Relaxed structures from a DFT study of the gas-phase ligand exchange PtF6 + Si2H6 → PtHF5 + SiH3SiH2F

They can include metastable forms and fragments. Learned potentials proposed many of the starting structures.

The reactants' complex (6 F, 6 H, 1 Pt and 2 Si atoms, triplet), relaxed in ωB97X-D3(BJ):
15
pbc="F F F"
Pt 0.642 -2.357 0.905
F 1.905 -3.279 1.912
F 1.463 -0.707 1.263
F -0.429 -2.123 2.41
F -0.751 -1.306 -0.213
F 1.699 -2.517 -0.621
F -0.216 -3.956 0.51
Si -0.636 0.399 -0.49
H -1.813 0.538 -1.372
H -0.788 0.92 0.879
H 0.68 0.49 -1.144
Si -0.461 3.186 -0.963
H 0.733 3.615 -0.195
H -1.728 3.764 -0.452
H -0.301 3.334 -2.43
